Relaxed surfaces of MnV2O4 (Fd-3m)

Miller indices refer to the conventional cell with roughly a = 8.5 Å. A slab's termination, or an adsorbate's site, needn't be the most stable one. Unless it was free, the lattice is the bulk crystal's, which may come from another functional.

A (100) slab (4 Mn, 16 O and 8 V atoms, net moment 11.4 μB), relaxed in RPBE with the first 8 atoms held:
28
Lattice="6.0396 0 0 0 6.0661 0 0 0 23.1199" pbc="T T F"
Mn 0 4.543 10.49
O 3.02 0.135 11.456
O 3.02 2.889 11.459
V 1.51 1.503 11.56
V 4.53 1.503 11.56
O 0 0.118 11.661
O 0 2.872 11.664
Mn 3.02 4.529 12.63
O 0.596 5.867 7.159
O 2.478 3.234 7.452
V 1.125 4.31 7.742
Mn 0.148 1.365 8.296
O 4.487 1.536 9.399
V 3.09 3.103 9.371
O 4.359 4.538 9.43
O 1.72 4.707 9.488
V 3.166 0.046 9.563
O 1.709 1.531 9.574
O 4.729 1.476 13.546
V 0.146 2.96 13.557
O 4.74 4.366 13.631
O 1.467 1.471 13.721
O 1.339 4.535 13.69
V 0.07 5.97 13.749
Mn 3.168 1.642 14.824
V 4.145 4.763 15.378
O 5.498 5.838 15.667
O 3.616 3.205 15.96

A (100) slab with H added as an adsorbate (1 H, 4 Mn, 16 O and 8 V atoms, net moment 12.5 μB), relaxed in RPBE with the first 15 atoms held:
29
Lattice="6.0396 0 0 0 6.0661 0 0 0 23.1199" pbc="T T F"
O 0.596 5.867 5.909
O 2.478 3.234 6.202
V 1.125 4.31 6.492
Mn 0.148 1.365 7.046
O 4.487 1.536 8.149
V 3.09 3.103 8.121
O 4.359 4.538 8.18
O 1.72 4.707 8.238
V 3.166 0.046 8.313
O 1.709 1.531 8.324
Mn 0 4.543 9.24
O 3.02 0.135 10.206
O 3.02 2.889 10.209
V 1.51 1.503 10.31
V 4.53 1.503 10.31
O 0.012 2.842 10.319
O 0.017 0.125 10.451
Mn 2.942 4.528 11.425
V 0.068 2.955 12.23
O 4.686 1.468 12.313
O 1.425 1.518 12.441
O 4.673 4.398 12.403
O 1.255 4.502 12.413
V 0.036 5.988 12.501
Mn 3.123 1.607 13.65
V 4.142 4.791 14.193
H 2.894 5.99 14.396
O 5.58 5.719 14.453
O 3.714 3.207 14.719

A (100) slab (4 Mn, 16 O and 8 V atoms, net moment 11.6 μB), relaxed in RPBE with the first 15 atoms held:
28
Lattice="6.0396 0 0 0 6.0661 0 0 0 23.1199" pbc="T T F"
O 0.596 5.867 5.909
O 2.478 3.234 6.202
V 1.125 4.31 6.492
Mn 0.148 1.365 7.046
O 4.487 1.536 8.149
V 3.09 3.103 8.121
O 4.359 4.538 8.18
O 1.72 4.707 8.238
V 3.166 0.046 8.313
O 1.709 1.531 8.324
Mn 0 4.543 9.24
O 3.02 0.135 10.206
O 3.02 2.889 10.209
V 1.51 1.503 10.31
V 4.53 1.503 10.31
O 0.029 2.84 10.323
O 0.017 0.115 10.474
Mn 2.894 4.544 11.46
V 0.098 2.956 12.244
O 4.687 1.502 12.276
O 4.69 4.356 12.329
O 1.425 1.469 12.473
O 1.263 4.519 12.532
V 0.005 5.984 12.524
Mn 3.128 1.597 13.576
V 4.046 4.716 14.062
O 5.302 5.893 14.403
O 3.545 3.177 14.702
